Relaxed structures from a DFT study of Mo on B's site in free-standing monolayer h-BN

They can include metastable forms and reference structures, such as a clean host or a free molecule. Learned potentials proposed many of the starting structures, and made any amorphous part.

A slab (B80MoN81, charge -1, net moment 4 μB), relaxed in r2SCAN+rVV10:
162
Lattice="22.4948 0 0 -11.2474 19.4811 0 0 0 16" pbc="T T F"
N -3.749 7.936 6.946
N -1.249 7.936 6.93
N 1.25 7.936 6.931
N 3.749 7.936 6.95
B -4.997 8.657 6.947
B -2.498 8.656 6.922
B 0 8.655 6.913
B 2.499 8.656 6.925
N -4.999 10.101 6.928
N -2.499 10.101 6.896
N 0 10.101 6.885
N 2.5 10.101 6.898
N 4.999 10.101 6.932
B -6.249 10.824 6.948
B -3.749 10.823 6.906
B -1.25 10.822 6.883
B 1.25 10.822 6.884
B 3.749 10.823 6.908
N -6.248 12.266 6.948
N -3.749 12.266 6.898
N -1.25 12.266 6.872
N 1.25 12.266 6.872
N 3.749 12.266 6.899
B -5 12.989 6.924
B -2.5 12.988 6.884
B 0 12.987 6.87
B 2.5 12.988 6.884
B 5 12.989 6.925
N -4.999 14.431 6.933
N -2.499 14.43 6.887
N 0 14.43 6.872
N 2.5 14.43 6.886
N 4.999 14.43 6.932
B -3.751 15.153 6.916
B -1.25 15.152 6.885
B 1.251 15.152 6.884
B 3.752 15.153 6.914
N -3.749 16.595 6.935
N -1.25 16.595 6.9
N 1.25 16.595 6.898
N 3.75 16.595 6.931
B -2.502 17.317 6.927
B 0 17.316 6.909
B 2.502 17.317 6.924
N 0 18.759 6.932
N 2.5 18.759 6.948
B 7.495 -0.001 7.002
B 9.996 -0.001 6.953
B 12.499 -0.001 6.95
B 15.001 -0.001 6.997
N 7.496 1.442 7.026
N 9.997 1.443 6.975
N 12.498 1.443 6.973
N 15 1.442 7.021
B 8.744 2.162 7.004
B 11.248 2.163 6.98
B 13.752 2.162 6.999
N 8.747 3.607 7.013
N 11.248 3.607 6.993
N 13.748 3.607 7.008
B 7.494 4.326 7.032
B 9.996 4.328 7.002
B 12.499 4.328 7
B 15.002 4.326 7.027
N -2.5 5.773 7.026
N 0 5.773 7.035
N 2.5 5.773 7.028
N 4.997 5.77 7.024
N 7.497 5.771 7.012
N 9.997 5.772 7.002
N 12.498 5.772 7.001
N 14.998 5.771 7.007
N 17.498 5.77 7.019
B -3.746 6.491 6.995
B -1.248 6.489 6.994
B 1.249 6.489 6.995
B 3.746 6.491 6.999
B 6.245 6.491 7.003
B 8.746 6.493 7.002
B 11.248 6.494 7.001
B 13.749 6.493 6.999
B 16.25 6.491 6.998
N 6.248 7.936 6.975
N 8.748 7.937 6.994
N 11.248 7.937 7.001
N 13.747 7.937 6.992
N 16.247 7.936 6.97
B 4.998 8.657 6.951
B 7.497 8.659 6.981
B 9.997 8.66 7.001
B 12.498 8.66 7
B 14.998 8.659 6.977
N 7.499 10.102 6.974
N 9.998 10.103 7.01
N 12.497 10.103 7.009
N 14.997 10.102 6.971
B 6.249 10.824 6.951
B 8.749 10.828 7.001
B 11.248 10.828 7.029
B 13.746 10.828 6.999
N 6.249 12.266 6.95
N 8.749 12.268 7.023
N 13.746 12.269 7.021
B -7.499 12.991 6.998
B 7.499 12.991 6.999
N -7.497 14.429 7.029
N 7.498 14.429 7.029
B -6.251 15.155 6.997
B 6.252 15.155 6.997
N -6.247 16.594 7.038
N 6.248 16.594 7.037
B -5.003 17.317 6.999
B 5.003 17.317 6.996
N -4.997 18.759 7.032
N -2.499 18.759 6.952
N 4.998 18.759 7.027
B 6.239 2.161 7.093
B 16.256 2.161 7.088
N 6.247 3.606 7.075
N 16.248 3.606 7.07
B -2.496 4.328 7.147
B 2.496 4.328 7.149
B 4.991 4.323 7.092
B 17.504 4.322 7.087
N 11.248 12.268 7.072
B 9.999 12.997 7.09
B 12.496 12.997 7.089
B -8.747 15.155 7.149
B 6.251 19.479 7.148
N 4.997 1.443 7.184
N 17.498 1.443 7.18
N 3.748 3.606 7.183
N 18.747 3.606 7.179
B 0 4.328 7.183
N 9.999 14.432 7.182
N 12.496 14.432 7.181
B 8.747 15.155 7.15
B -7.499 17.317 7.184
B 7.499 17.317 7.184
B -6.251 19.479 7.151
B 3.736 2.157 7.302
B 18.759 2.157 7.299
N -1.255 3.621 7.25
N 1.255 3.621 7.25
B 11.247 15.167 7.301
N -8.739 16.584 7.251
N 8.739 16.583 7.252
N -7.484 18.758 7.251
N 7.484 18.757 7.251
N 2.506 1.447 7.535
N 19.989 1.447 7.534
N 11.247 16.587 7.535
B -1.242 2.193 7.564
B 1.242 2.193 7.564
B -9.97 17.309 7.564
B 9.969 17.309 7.566
B -8.727 19.461 7.564
B 8.727 19.46 7.565
N 0 1.596 7.896
N -9.866 18.683 7.895
N 9.865 18.683 7.898
Mo 0.001 0 9.13

A slab (B80MoN81, charge -1, net moment 2 μB), relaxed in r2SCAN+rVV10:
162
Lattice="22.4948 0 0 -11.2474 19.4811 0 0 0 16" pbc="T T F"
N -1.25 12.266 6.839
N 1.25 12.266 6.839
B 0 12.987 6.837
N 0 14.43 6.84
B 9.997 -0.001 6.946
B 12.498 -0.001 6.945
N -1.25 7.937 6.945
N 1.25 7.937 6.946
B -4.998 8.657 6.937
B -2.498 8.656 6.921
B 0 8.656 6.917
B 2.499 8.656 6.924
B 4.998 8.657 6.941
N -4.999 10.101 6.908
N -2.499 10.101 6.876
N 0 10.101 6.866
N 2.5 10.101 6.877
N 4.999 10.101 6.911
B -6.249 10.824 6.936
B -3.749 10.823 6.884
B -1.25 10.822 6.858
B 1.25 10.822 6.858
B 3.749 10.823 6.886
B 6.249 10.824 6.938
N -6.248 12.265 6.948
N -3.749 12.266 6.875
N 3.749 12.266 6.876
N 6.248 12.266 6.949
B -5 12.989 6.919
B -2.5 12.988 6.857
B 2.5 12.988 6.857
B 5 12.989 6.92
N -4.998 14.43 6.943
N -2.5 14.431 6.866
N 2.5 14.43 6.865
N 4.999 14.43 6.942
B -3.751 15.153 6.916
B -1.25 15.152 6.859
B 1.251 15.152 6.859
B 3.751 15.153 6.915
N -3.749 16.595 6.946
N -1.25 16.595 6.88
N 1.25 16.595 6.879
N 3.749 16.595 6.945
B -2.501 17.317 6.925
B 0 17.317 6.89
B 2.501 17.317 6.924
N 0 18.76 6.917
B 7.496 -0.001 7.028
B 14.999 -0.001 7.026
N 9.997 1.443 6.968
N 12.498 1.443 6.967
B 8.744 2.163 7.011
B 11.248 2.163 6.968
B 13.752 2.163 7.008
N 8.747 3.607 7.012
N 11.248 3.607 6.974
N 13.748 3.607 7.009
B 7.494 4.326 7.045
B 9.996 4.328 6.985
B 12.499 4.328 6.983
B 15.002 4.326 7.04
N 7.497 5.771 7.01
N 9.997 5.772 6.975
N 12.498 5.772 6.974
N 14.998 5.771 7.006
N 17.498 5.77 7.048
B -3.747 6.492 7.023
B -1.249 6.491 7.034
B 1.249 6.492 7.036
B 3.747 6.492 7.027
B 6.245 6.491 7.008
B 8.746 6.493 6.982
B 11.248 6.494 6.97
B 13.749 6.493 6.979
B 16.25 6.49 7.003
N -3.749 7.937 6.95
N 3.749 7.937 6.954
N 6.248 7.936 6.963
N 8.748 7.937 6.969
N 11.248 7.937 6.97
N 13.747 7.937 6.966
N 16.247 7.936 6.959
B 7.497 8.659 6.962
B 9.998 8.66 6.978
B 12.498 8.66 6.976
B 14.998 8.659 6.958
N 7.499 10.102 6.959
N 9.998 10.103 7.001
N 12.497 10.103 7
N 14.996 10.102 6.957
B 8.749 10.828 7
B 11.248 10.828 7.034
B 13.746 10.828 6.999
N 8.749 12.268 7.044
N 13.746 12.268 7.044
B -7.498 12.99 7.019
B 7.499 12.99 7.019
B -6.25 15.154 7.031
B 6.25 15.154 7.031
B -5.001 17.317 7.035
B 5.001 17.317 7.033
N -2.499 18.759 6.957
N 2.499 18.759 6.955
N 7.496 1.443 7.056
N 14.999 1.443 7.052
B 6.24 2.161 7.14
B 16.255 2.161 7.135
N 6.248 3.607 7.115
N 16.248 3.607 7.11
B 4.992 4.323 7.139
B 17.503 4.323 7.134
N -2.501 5.776 7.073
N 0 5.776 7.09
N 2.501 5.776 7.076
N 4.997 5.77 7.054
N 11.248 12.267 7.103
B 9.999 12.996 7.129
B 12.496 12.996 7.129
N -7.496 14.427 7.068
N 7.496 14.427 7.069
N -6.245 16.593 7.087
N 6.245 16.593 7.086
N -4.995 18.759 7.075
N 4.995 18.759 7.074
N 4.998 1.443 7.249
N 17.497 1.443 7.245
N 3.749 3.607 7.249
N 18.746 3.607 7.245
B -2.498 4.333 7.211
B 2.499 4.333 7.214
N 9.998 14.431 7.24
N 12.497 14.431 7.24
B -8.744 15.151 7.207
B 8.745 15.151 7.207
B -6.246 19.479 7.213
B 6.246 19.478 7.211
N -1.258 3.629 7.329
N 1.258 3.629 7.331
B 0 4.333 7.255
N -8.733 16.577 7.325
N 8.734 16.577 7.326
B -7.494 17.314 7.252
B 7.495 17.314 7.252
N -7.476 18.756 7.328
N 7.476 18.756 7.327
B 3.737 2.157 7.375
B 18.759 2.157 7.372
B 11.247 15.166 7.368
N 2.507 1.447 7.624
N 19.988 1.447 7.622
N 11.247 16.586 7.619
B -1.247 2.209 7.669
B 1.247 2.209 7.67
B -9.958 17.296 7.666
B 9.958 17.296 7.666
B -8.711 19.456 7.669
B 8.711 19.456 7.667
N 0 1.634 8.028
N -9.832 18.663 8.026
N 9.832 18.663 8.026
Mo 0 -0.002 9.163

A slab (B80MoN81, charge -1, net moment 4 μB), relaxed in HSE06:
162
Lattice="22.4557 0 0 -11.2278 19.4472 0 0 0 16" pbc="T T F"
N -2.495 10.083 6.849
N 0 10.082 6.835
N 2.495 10.083 6.847
B -1.248 10.802 6.826
B 1.248 10.802 6.825
N -3.744 12.245 6.848
N -1.248 12.244 6.802
N 1.248 12.244 6.802
N 3.743 12.245 6.848
B -2.496 12.965 6.825
B 0 12.965 6.799
B 2.496 12.965 6.826
N -2.496 14.406 6.834
N 0 14.406 6.803
N 2.496 14.406 6.836
B -1.249 15.126 6.825
B 1.249 15.126 6.827
N -1.248 16.567 6.849
B 9.978 -0.001 6.916
B 12.477 -0.001 6.918
N 9.979 1.44 6.936
N 12.477 1.44 6.938
B 11.228 2.159 6.936
N 11.228 3.601 6.94
B 9.978 4.32 6.95
N 9.98 5.762 6.941
N 12.476 5.762 6.942
B 8.73 6.481 6.948
B 11.228 6.482 6.938
N -3.742 7.922 6.933
N -1.247 7.922 6.929
N 1.247 7.922 6.927
N 3.742 7.922 6.929
N 6.237 7.922 6.933
N 8.732 7.923 6.937
N 11.228 7.924 6.94
N 13.723 7.923 6.94
N 16.219 7.922 6.937
B -4.989 8.642 6.917
B -2.494 8.64 6.901
B 0 8.64 6.895
B 2.494 8.64 6.899
B 4.989 8.642 6.913
B 7.484 8.644 6.932
B 9.98 8.646 6.948
B 12.476 8.646 6.95
B 14.972 8.644 6.935
N -4.99 10.084 6.886
N 4.99 10.083 6.883
N 7.486 10.085 6.933
N 14.97 10.085 6.935
B -6.238 10.806 6.915
B -3.743 10.804 6.858
B 3.743 10.804 6.857
B 6.238 10.806 6.914
N -6.238 12.245 6.93
N 6.238 12.245 6.931
B -4.992 12.967 6.899
B 4.992 12.967 6.9
N -4.991 14.406 6.926
N 4.991 14.406 6.929
B -3.746 15.127 6.894
B 3.745 15.127 6.896
N -3.744 16.567 6.927
N 1.248 16.567 6.85
N 3.744 16.566 6.931
B -2.498 17.287 6.9
B 0 17.287 6.859
B 2.498 17.287 6.903
N -2.496 18.727 6.931
N 0 18.727 6.887
N 2.496 18.727 6.934
B 7.481 -0.001 7.009
B 14.975 -0.001 7.012
N 7.482 1.44 7.032
N 14.974 1.44 7.035
B 8.727 2.159 6.98
B 13.728 2.159 6.983
N 8.731 3.6 6.978
N 13.725 3.6 6.981
B 7.48 4.318 7.013
B 12.477 4.32 6.951
B 14.976 4.318 7.017
N 4.988 5.759 7.03
N 7.484 5.761 6.977
N 14.972 5.761 6.981
N 17.468 5.759 7.034
B -3.739 6.479 7.011
B -1.246 6.478 7.026
B 1.246 6.478 7.025
B 3.739 6.479 7.007
B 6.233 6.479 6.978
B 13.725 6.481 6.951
B 16.223 6.479 6.982
N 9.98 10.086 6.977
N 12.475 10.086 6.978
B 8.733 10.81 6.978
B 11.228 10.81 7.013
B 13.722 10.81 6.979
N 8.734 12.248 7.031
N 13.722 12.248 7.03
B -7.486 12.969 7.008
B 7.486 12.969 7.008
B -6.24 15.129 7.024
B 6.24 15.129 7.027
B -4.994 17.287 7.025
B 4.994 17.287 7.028
B 6.228 2.157 7.119
B 16.227 2.157 7.123
N 6.236 3.6 7.09
N 16.22 3.6 7.094
B 4.982 4.315 7.119
B 17.474 4.315 7.123
N -2.496 5.764 7.068
N 0 5.764 7.086
N 2.496 5.764 7.066
N 11.228 12.246 7.089
B 9.982 12.975 7.119
B 12.474 12.975 7.119
N -7.484 14.404 7.066
N 7.484 14.404 7.067
N -6.236 16.565 7.084
N 6.236 16.565 7.088
N -4.988 18.727 7.066
N 4.988 18.726 7.07
N 4.989 1.441 7.237
N 17.467 1.441 7.241
N 3.742 3.6 7.237
N 18.714 3.6 7.24
B -2.492 4.322 7.209
B 2.492 4.322 7.207
N 9.981 14.406 7.237
N 12.475 14.406 7.237
B -8.731 15.128 7.206
B 8.731 15.128 7.208
B -6.239 19.445 7.207
B 6.239 19.445 7.21
N -1.254 3.617 7.325
N 1.254 3.617 7.324
B 0 4.322 7.251
N -8.722 16.553 7.324
N 8.722 16.553 7.325
B -7.485 17.286 7.25
B 7.484 17.286 7.253
N -7.468 18.724 7.324
N 7.468 18.724 7.327
B 3.73 2.153 7.365
B 18.726 2.153 7.368
B 11.228 15.14 7.365
N 2.503 1.445 7.608
N 19.952 1.445 7.61
B -1.24 2.192 7.643
B 1.241 2.192 7.642
N 11.228 16.557 7.609
B -9.95 17.276 7.642
B 9.949 17.277 7.643
B -8.709 19.425 7.642
B 8.709 19.425 7.644
N 0 1.597 7.978
N -9.844 18.649 7.977
N 9.845 18.649 7.98
Mo 0.002 0 9.201

A slab (B80MoN81, charge -1, net moment 2 μB), relaxed in HSE06:
162
Lattice="22.4557 0 0 -11.2278 19.4472 0 0 0 16" pbc="T T F"
B -1.247 10.803 6.846
B 1.248 10.803 6.849
N -1.248 12.244 6.831
N 1.248 12.244 6.832
B -2.496 12.965 6.846
B 0 12.965 6.83
B 2.496 12.965 6.846
N 0 14.406 6.833
B -1.248 15.126 6.85
B 1.248 15.126 6.848
B 9.979 0 6.926
B 12.477 0 6.921
N 9.979 1.44 6.945
N 12.477 1.44 6.939
B 11.228 2.159 6.942
N 11.228 3.601 6.945
B 12.478 4.32 6.949
N 9.98 5.762 6.945
N 12.476 5.762 6.939
B 11.228 6.482 6.937
B 13.726 6.481 6.942
N -3.742 7.922 6.921
N -1.247 7.922 6.921
N 1.248 7.922 6.925
N 3.743 7.923 6.933
N 6.237 7.922 6.939
N 8.733 7.923 6.939
N 11.228 7.924 6.935
N 13.723 7.923 6.929
N 16.219 7.922 6.924
B -4.989 8.642 6.909
B -2.494 8.641 6.899
B 0 8.64 6.898
B 2.494 8.641 6.906
B 4.989 8.642 6.921
B 7.484 8.644 6.934
B 9.98 8.646 6.943
B 12.476 8.646 6.939
B 14.972 8.644 6.923
N -4.99 10.084 6.885
N -2.495 10.083 6.86
N 0 10.083 6.854
N 2.495 10.083 6.866
N 4.99 10.084 6.893
N 7.486 10.085 6.93
N 14.97 10.085 6.923
B -6.238 10.806 6.907
B -3.743 10.804 6.866
B 3.743 10.804 6.872
B 6.238 10.806 6.913
N -6.238 12.245 6.918
N -3.743 12.245 6.859
N 3.743 12.245 6.861
N 6.238 12.245 6.921
B -4.992 12.967 6.896
B 4.992 12.967 6.897
N -4.991 14.406 6.918
N -2.496 14.406 6.853
N 2.496 14.406 6.852
N 4.991 14.406 6.916
B -3.745 15.127 6.897
B 3.745 15.127 6.893
N -3.743 16.567 6.925
N -1.248 16.567 6.868
N 1.248 16.566 6.865
N 3.743 16.566 6.919
B -2.497 17.287 6.908
B 0 17.287 6.876
B 2.498 17.287 6.902
N -2.495 18.727 6.936
N 0 18.727 6.9
N 2.495 18.727 6.929
B 7.482 -0.001 7.004
B 14.974 -0.001 6.993
N 7.482 1.44 7.028
N 14.974 1.44 7.015
B 8.728 2.159 6.984
B 13.728 2.159 6.973
N 8.731 3.601 6.983
N 13.725 3.601 6.971
B 7.48 4.319 7.015
B 9.978 4.32 6.956
B 14.976 4.318 6.999
N -2.496 5.764 7.041
N 4.988 5.759 7.026
N 7.484 5.761 6.981
N 14.972 5.761 6.965
N 17.468 5.759 7.009
B -3.74 6.48 6.989
B -1.246 6.479 7.007
B 1.247 6.479 7.012
B 3.74 6.48 7.002
B 6.233 6.479 6.98
B 8.731 6.482 6.953
B 16.223 6.479 6.964
N 9.981 10.086 6.963
N 12.475 10.086 6.96
B 8.734 10.81 6.965
B 11.228 10.811 6.992
B 13.722 10.81 6.96
N 8.735 12.248 7.006
N 13.721 12.248 7.004
B -7.486 12.969 6.985
B 7.486 12.968 6.986
N -7.484 14.403 7.037
N 7.484 14.403 7.036
B -6.24 15.128 7.004
B 6.24 15.128 7.001
B -4.994 17.287 7.011
B 4.994 17.287 7.004
N 4.988 18.727 7.041
B 6.227 2.157 7.112
B 16.229 2.157 7.098
N 6.236 3.6 7.084
N 16.221 3.6 7.067
B 4.982 4.315 7.112
B 17.474 4.314 7.095
N 0 5.765 7.065
N 2.496 5.765 7.051
N 11.228 12.247 7.061
B 9.982 12.976 7.091
B 12.473 12.976 7.09
N -6.235 16.565 7.063
N 6.235 16.565 7.057
N -4.987 18.727 7.051
N 4.987 1.44 7.227
N 17.468 1.44 7.215
N 3.741 3.599 7.228
N 18.715 3.599 7.215
B -2.493 4.324 7.186
B 0 4.325 7.24
B 2.493 4.324 7.195
N 9.982 14.408 7.21
N 12.474 14.408 7.21
B -8.73 15.126 7.182
B 8.73 15.126 7.181
B -7.482 17.285 7.237
B 7.482 17.285 7.232
B -6.237 19.445 7.194
B 6.237 19.445 7.185
B 18.728 2.152 7.35
N -1.255 3.622 7.316
N 1.255 3.622 7.32
B 11.228 15.143 7.345
N -8.719 16.549 7.313
N 8.719 16.549 7.311
N -7.464 18.723 7.319
N 7.463 18.723 7.313
B 3.727 2.152 7.36
N 2.501 1.444 7.621
N 19.953 1.444 7.616
N 11.228 16.558 7.612
B -1.244 2.206 7.669
B 1.243 2.206 7.672
B -9.939 17.266 7.666
B 9.938 17.266 7.665
B -8.696 19.42 7.671
B 8.695 19.42 7.667
N -0.001 1.637 8.043
N -9.811 18.628 8.042
N 9.81 18.628 8.04
Mo 22.454 -0.002 9.17

A slab (B80MoN81, charge -2, net moment 3 μB), relaxed in r2SCAN+rVV10:
162
Lattice="22.4948 0 0 -11.2474 19.4811 0 0 0 16" pbc="T T F"
B -1.25 10.822 6.848
B 1.25 10.822 6.848
N -1.25 12.266 6.83
N 1.25 12.266 6.83
B -2.5 12.988 6.848
B 0 12.987 6.827
B 2.501 12.988 6.848
N 0 14.431 6.83
B -1.251 15.153 6.848
B 1.251 15.153 6.848
B 9.996 -0.001 6.931
B 12.499 -0.001 6.931
N -3.749 7.936 6.939
N -1.249 7.936 6.929
N 1.25 7.936 6.929
N 3.749 7.936 6.939
B -4.997 8.657 6.931
B -2.498 8.656 6.909
B 0 8.655 6.902
B 2.499 8.656 6.909
B 4.998 8.657 6.931
N -4.999 10.101 6.905
N -2.499 10.101 6.868
N 0 10.1 6.855
N 2.5 10.101 6.868
N 4.999 10.101 6.904
B -6.249 10.824 6.931
B -3.749 10.823 6.878
B 3.75 10.823 6.877
B 6.249 10.824 6.931
N -6.249 12.266 6.94
N -3.75 12.266 6.868
N 3.75 12.266 6.867
N 6.249 12.266 6.939
B -5 12.989 6.91
B 5.001 12.989 6.909
N -5 14.431 6.929
N -2.5 14.431 6.855
N 2.501 14.431 6.854
N 5 14.431 6.929
B -3.752 15.153 6.902
B 3.752 15.153 6.901
N -3.75 16.595 6.929
N -1.25 16.595 6.868
N 1.251 16.595 6.867
N 3.75 16.595 6.928
B -2.502 17.317 6.91
B 0 17.317 6.877
B 2.502 17.317 6.909
N -2.5 18.76 6.939
N 0 18.76 6.904
N 2.5 18.76 6.939
B 7.495 -0.001 7.007
B 15.001 -0.001 7.006
N 7.495 1.443 7.032
N 9.997 1.443 6.955
N 12.499 1.443 6.954
N 15 1.443 7.031
B 8.744 2.163 6.993
B 11.248 2.163 6.958
B 13.752 2.163 6.993
N 8.747 3.607 6.999
N 11.248 3.607 6.969
N 13.749 3.607 6.998
B 7.494 4.326 7.027
B 9.996 4.328 6.98
B 12.499 4.328 6.979
B 15.001 4.326 7.027
N 4.997 5.77 7.032
N 7.497 5.771 6.999
N 9.997 5.772 6.977
N 12.498 5.772 6.977
N 14.998 5.771 6.998
N 17.498 5.77 7.032
B -3.746 6.491 7.007
B -1.248 6.49 7.014
B 1.249 6.49 7.015
B 3.747 6.491 7.007
B 6.245 6.491 6.994
B 8.746 6.493 6.98
B 11.248 6.494 6.975
B 13.749 6.493 6.979
B 16.25 6.491 6.993
N 6.248 7.936 6.955
N 8.748 7.937 6.97
N 11.248 7.937 6.977
N 13.747 7.937 6.969
N 16.247 7.936 6.955
B 7.497 8.659 6.958
B 9.998 8.66 6.98
B 12.498 8.66 6.98
B 14.998 8.659 6.958
N 7.499 10.102 6.955
N 9.998 10.103 6.999
N 12.497 10.103 6.999
N 14.996 10.102 6.955
B 8.749 10.828 6.993
B 11.248 10.828 7.027
B 13.746 10.828 6.994
N 8.749 12.269 7.032
N 13.746 12.269 7.032
B -7.499 12.991 7.007
B 7.5 12.991 7.007
B -6.251 15.155 7.015
B 6.251 15.155 7.014
B -5.002 17.317 7.015
B 5.003 17.317 7.014
B 6.24 2.161 7.113
B 16.255 2.161 7.112
N 6.247 3.607 7.089
N 16.248 3.607 7.088
B 4.992 4.323 7.113
B 17.503 4.323 7.112
N -2.5 5.773 7.053
N 0 5.773 7.068
N 2.5 5.773 7.054
N 11.248 12.268 7.089
B 9.999 12.997 7.113
B 12.496 12.997 7.113
N -7.497 14.429 7.054
N 7.498 14.429 7.053
N -6.247 16.594 7.068
N 6.248 16.594 7.067
N -4.997 18.759 7.054
N 4.998 18.759 7.053
N 4.998 1.443 7.221
N 17.498 1.443 7.22
N 3.749 3.606 7.221
N 18.747 3.606 7.22
B -2.497 4.329 7.188
B 0 4.33 7.228
B 2.497 4.329 7.189
N 9.999 14.432 7.221
N 12.497 14.432 7.221
B -8.746 15.154 7.189
B 8.747 15.154 7.188
B -7.497 17.316 7.229
B 7.498 17.316 7.228
B -6.249 19.479 7.189
B 6.25 19.479 7.188
B 3.738 2.158 7.346
B 18.758 2.158 7.345
N -1.255 3.622 7.3
N 1.256 3.623 7.301
B 11.248 15.165 7.346
N -8.738 16.582 7.301
N 8.738 16.582 7.3
N -7.482 18.757 7.301
N 7.483 18.757 7.3
N 2.508 1.448 7.587
N 19.988 1.448 7.587
B -1.244 2.196 7.617
B 1.244 2.196 7.618
N 11.248 16.586 7.587
B -9.968 17.306 7.617
B 9.968 17.306 7.617
B -8.723 19.461 7.618
B 8.724 19.461 7.617
N 0 1.6 7.952
N -9.861 18.681 7.952
N 9.862 18.681 7.952
Mo 0 0 9.173

A slab (B80MoN81, charge -2, net moment 5 μB), relaxed in r2SCAN+rVV10:
162
Lattice="22.4948 0 0 -11.2474 19.4811 0 0 0 16" pbc="T T F"
B -1.249 10.822 6.849
B 1.25 10.822 6.849
N -1.25 12.266 6.832
N 1.25 12.266 6.832
B -2.5 12.988 6.849
B 0 12.987 6.829
B 2.501 12.988 6.849
N 0 14.431 6.832
B -1.25 15.153 6.849
B 1.251 15.153 6.849
B 9.996 -0.001 6.931
B 12.499 -0.001 6.931
N -3.749 7.936 6.939
N -1.249 7.936 6.928
N 1.25 7.936 6.928
N 3.749 7.936 6.939
B -4.997 8.657 6.931
B -2.498 8.656 6.909
B 0 8.655 6.901
B 2.499 8.656 6.909
B 4.998 8.657 6.931
N -4.999 10.101 6.905
N -2.499 10.101 6.868
N 0 10.1 6.856
N 2.5 10.101 6.868
N 4.999 10.101 6.905
B -6.249 10.824 6.931
B -3.749 10.823 6.878
B 3.75 10.823 6.878
B 6.249 10.824 6.931
N -6.249 12.266 6.94
N -3.749 12.266 6.869
N 3.75 12.266 6.868
N 6.249 12.266 6.939
B -5 12.989 6.91
B 5.001 12.989 6.909
N -4.999 14.431 6.929
N -2.5 14.431 6.856
N 2.5 14.431 6.856
N 5 14.431 6.928
B -3.751 15.153 6.902
B 3.752 15.153 6.902
N -3.75 16.595 6.929
N -1.25 16.595 6.869
N 1.251 16.595 6.869
N 3.75 16.595 6.928
B -2.502 17.317 6.91
B 0 17.317 6.878
B 2.502 17.317 6.91
N -2.5 18.76 6.94
N 0 18.76 6.905
N 2.5 18.76 6.939
B 7.495 -0.001 7.006
B 15.001 -0.001 7.006
N 7.496 1.443 7.031
N 9.997 1.443 6.955
N 12.499 1.443 6.955
N 15 1.443 7.031
B 8.744 2.163 6.993
B 11.248 2.163 6.958
B 13.752 2.163 6.993
N 8.747 3.607 6.999
N 11.248 3.607 6.97
N 13.749 3.607 6.998
B 7.494 4.326 7.027
B 9.996 4.328 6.98
B 12.499 4.328 6.98
B 15.001 4.326 7.026
N 4.997 5.77 7.031
N 7.497 5.771 6.999
N 9.998 5.772 6.977
N 12.498 5.772 6.977
N 14.998 5.771 6.998
N 17.498 5.77 7.03
B -3.746 6.491 7.005
B -1.248 6.49 7.013
B 1.249 6.49 7.013
B 3.747 6.491 7.005
B 6.245 6.491 6.993
B 8.746 6.493 6.98
B 11.248 6.494 6.975
B 13.749 6.493 6.98
B 16.25 6.491 6.993
N 6.248 7.936 6.955
N 8.748 7.937 6.97
N 11.248 7.937 6.977
N 13.748 7.937 6.97
N 16.247 7.936 6.955
B 7.498 8.659 6.958
B 9.998 8.66 6.98
B 12.498 8.66 6.98
B 14.998 8.659 6.958
N 7.499 10.102 6.955
N 9.998 10.103 6.998
N 12.497 10.103 6.998
N 14.996 10.102 6.955
B 8.749 10.828 6.993
B 11.248 10.828 7.026
B 13.746 10.828 6.993
N 8.749 12.269 7.031
N 13.746 12.269 7.031
B -7.499 12.991 7.006
B 7.5 12.991 7.005
B -6.251 15.155 7.013
B 6.251 15.155 7.013
B -5.002 17.317 7.013
B 5.003 17.317 7.013
B 6.24 2.161 7.111
B 16.255 2.161 7.11
N 6.247 3.607 7.088
N 16.248 3.607 7.087
B 4.992 4.323 7.111
B 17.504 4.323 7.11
N -2.5 5.773 7.051
N 0 5.774 7.065
N 2.5 5.773 7.051
N 11.248 12.268 7.087
B 10 12.997 7.11
B 12.496 12.997 7.111
N -7.497 14.429 7.052
N 7.498 14.429 7.051
N -6.247 16.594 7.065
N 6.248 16.594 7.065
N -4.997 18.759 7.052
N 4.998 18.759 7.051
N 4.998 1.443 7.218
N 17.498 1.443 7.217
N 3.749 3.606 7.218
N 18.747 3.606 7.217
B -2.497 4.329 7.184
B 0 4.329 7.223
B 2.497 4.329 7.185
N 9.999 14.432 7.217
N 12.497 14.432 7.218
B -8.746 15.154 7.185
B 8.747 15.154 7.185
B -7.498 17.316 7.224
B 7.498 17.316 7.224
B -6.249 19.479 7.185
B 6.25 19.479 7.185
B 3.738 2.158 7.342
B 18.758 2.158 7.341
N -1.255 3.622 7.295
N 1.256 3.622 7.295
B 11.248 15.166 7.341
N -8.738 16.583 7.296
N 8.739 16.583 7.295
N -7.482 18.757 7.296
N 7.483 18.757 7.295
N 2.508 1.448 7.582
N 19.988 1.448 7.581
B -1.243 2.195 7.611
B 1.244 2.195 7.611
N 11.248 16.586 7.581
B -9.968 17.307 7.611
B 9.969 17.307 7.611
B -8.724 19.461 7.611
B 8.725 19.461 7.611
N 0 1.599 7.944
N -9.863 18.682 7.944
N 9.863 18.682 7.944
Mo 0 0 9.171
